Relaxed structures: P63/mmc Ti(0001) on C2/m NbAs2(10-1)

12 cells of Ti(0001) on 3 of NbAs2(10-1), with [1-210] along [101]; the film is strained by +0.6% and −0.3% in the plane and +0.0% along its normal. The learned potential PET-MAD placed the film on the substrate, for up to three pairs of terminations. DFT then relaxed up to 6 Å on each side of the interface, with the rest of the substrate held and the rest of the film rigid, and the same atoms of each slab alone.

The interface (As48Nb24Ti60), relaxed in r2SCAN+rVV10:
132
Lattice="0 8.7606 0 -10.2135 0 0 0 0 38.4" pbc="T T F"
As -10.212 8.428 7.106
As -6.808 8.428 7.106
As -3.403 8.428 7.106
As -6.809 3.318 7.587
As -3.405 3.318 7.587
As 0 3.318 7.587
Nb -8.516 1.438 8.253
Nb -5.111 1.438 8.253
Nb -1.707 1.438 8.253
Nb -8.512 7.22 8.775
Nb -5.108 7.22 8.775
Nb -1.703 7.22 8.775
As -10.211 5.174 9.132
As -6.807 5.174 9.132
As -3.403 5.174 9.132
As -6.811 0.16 9.967
As -3.407 0.16 9.967
As -0.002 0.16 9.967
As -8.513 2.635 10.629
As -5.109 2.635 10.629
As -1.704 2.635 10.629
As -8.513 6.361 11.279
As -5.109 6.361 11.279
As -1.704 6.361 11.279
Nb -6.811 4.376 11.769
Nb -3.407 4.376 11.769
Nb -0.002 4.376 11.769
Nb -6.809 1.377 12.356
Nb -3.405 1.377 12.356
Nb 0 1.377 12.356
As -8.511 8.159 12.887
As -5.107 8.159 12.887
As -1.702 8.159 12.887
As -8.511 3.121 13.532
As -5.107 3.121 13.532
As -1.702 3.121 13.532
As -6.809 5.562 14.249
As -3.405 5.562 14.249
As 0 5.562 14.249
As -6.809 0.524 14.894
As -3.405 0.524 14.894
As 0 0.524 14.894
Nb -8.511 7.306 15.425
Nb -5.107 7.306 15.425
Nb -1.702 7.306 15.425
Nb -5.104 4.349 16.018
Nb -8.51 4.351 15.993
Nb -1.701 4.351 16.005
As -6.805 2.371 16.471
As -3.402 2.369 16.479
As -0.003 2.372 16.474
As -10.211 6.096 17.207
As -6.81 6.095 17.209
As -3.401 6.099 17.213
As -8.503 8.507 17.842
As -5.101 8.501 17.845
As -1.707 8.507 17.847
As -8.505 3.496 18.517
As -5.094 3.482 18.616
As -1.708 3.493 18.561
Nb -6.791 1.509 18.935
Nb -3.407 1.504 18.943
Nb -0.004 1.508 18.936
Nb -10.206 7.408 19.674
Nb -6.814 7.377 19.677
Nb -3.392 7.381 19.684
As -5.093 5.529 20.372
As -8.547 5.591 20.47
As -1.655 5.583 20.469
As -8.484 0.49 20.667
As -5.107 0.456 20.674
As -1.716 0.488 20.697
Ti -8.509 3.091 20.981
Ti -1.707 3.097 21.081
Ti -5.078 3.107 21.297
Ti -6.779 5.141 22.258
Ti -3.395 5.174 22.252
Ti -10.178 1.147 22.415
Ti -6.772 1.225 22.416
Ti -3.455 1.164 22.449
Ti -0.001 4.881 22.375
Ti -5.221 7.336 22.441
Ti -8.579 7.422 22.425
Ti -1.524 7.429 22.461
Ti -7.658 3.572 24.144
Ti -2.327 3.689 24.218
Ti -5.033 2.473 24.376
Ti -10.066 2.587 24.631
Ti -5.031 5.271 24.55
Ti -7.331 6.668 24.599
Ti -10.054 8.205 24.61
Ti -2.231 0.779 24.694
Ti -2.571 6.654 24.662
Ti -4.865 8.411 24.736
Ti -7.597 0.832 24.759
Ti -10.001 5.427 24.763
Ti -5.828 0.926 26.885
Ti -0.721 0.926 26.885
Ti -8.381 2.387 26.885
Ti -3.274 2.387 26.885
Ti -5.828 3.847 26.885
Ti -0.721 3.847 26.885
Ti -8.381 5.307 26.885
Ti -3.274 5.307 26.885
Ti -5.828 6.767 26.885
Ti -0.721 6.767 26.885
Ti -8.381 8.227 26.885
Ti -3.274 8.227 26.885
Ti -7.506 0.923 29.239
Ti -2.399 0.923 29.239
Ti -10.059 2.383 29.239
Ti -4.952 2.383 29.239
Ti -7.506 3.843 29.239
Ti -2.399 3.843 29.239
Ti -10.059 5.303 29.239
Ti -4.952 5.303 29.239
Ti -7.506 6.763 29.239
Ti -2.399 6.763 29.239
Ti -10.059 8.224 29.239
Ti -4.952 8.224 29.239
Ti -5.823 0.921 31.41
Ti -0.716 0.921 31.41
Ti -8.376 2.381 31.41
Ti -3.269 2.381 31.41
Ti -5.823 3.842 31.41
Ti -0.716 3.842 31.41
Ti -8.376 5.302 31.41
Ti -3.269 5.302 31.41
Ti -5.823 6.762 31.41
Ti -0.716 6.762 31.41
Ti -8.376 8.222 31.41
Ti -3.269 8.222 31.41

The strained slab of P63/mmc Ti(0001) alone (Ti60), relaxed in r2SCAN+rVV10:
60
Lattice="0 8.7606 0 -10.2135 0 0 0 0 22.4" pbc="T T F"
Ti -5.791 1.011 6.71
Ti -0.681 1.008 6.708
Ti -8.338 2.467 6.713
Ti -3.231 2.471 6.712
Ti -5.787 3.933 6.704
Ti -0.681 3.928 6.707
Ti -8.339 5.391 6.71
Ti -3.232 5.388 6.709
Ti -0.682 6.849 6.711
Ti -5.788 6.851 6.712
Ti -8.339 8.31 6.709
Ti -3.233 8.31 6.709
Ti -7.479 1.008 8.86
Ti -2.371 1.009 8.857
Ti -10.033 2.47 8.855
Ti -4.927 2.472 8.854
Ti -7.476 3.93 8.855
Ti -2.369 3.932 8.858
Ti -10.031 5.388 8.855
Ti -4.924 5.389 8.856
Ti -7.48 6.85 8.858
Ti -2.374 6.851 8.856
Ti -10.031 8.31 8.856
Ti -4.924 8.313 8.856
Ti -5.811 1.011 11.204
Ti -0.704 1.011 11.204
Ti -8.364 2.471 11.204
Ti -3.257 2.471 11.204
Ti -5.811 3.931 11.204
Ti -0.704 3.931 11.204
Ti -8.364 5.391 11.204
Ti -3.257 5.391 11.204
Ti -5.811 6.851 11.204
Ti -0.704 6.851 11.204
Ti -8.364 8.312 11.204
Ti -3.257 8.312 11.204
Ti -7.489 1.008 13.558
Ti -2.382 1.008 13.558
Ti -10.042 2.468 13.558
Ti -4.935 2.468 13.558
Ti -7.489 3.928 13.558
Ti -2.382 3.928 13.558
Ti -10.042 5.388 13.558
Ti -4.935 5.388 13.558
Ti -7.489 6.848 13.558
Ti -2.382 6.848 13.558
Ti -10.042 8.308 13.558
Ti -4.935 8.308 13.558
Ti -5.806 1.006 15.728
Ti -0.699 1.006 15.728
Ti -8.359 2.466 15.728
Ti -3.252 2.466 15.728
Ti -5.806 3.926 15.728
Ti -0.699 3.926 15.728
Ti -8.359 5.386 15.728
Ti -3.252 5.386 15.728
Ti -5.806 6.846 15.728
Ti -0.699 6.846 15.728
Ti -8.359 8.306 15.728
Ti -3.252 8.306 15.728
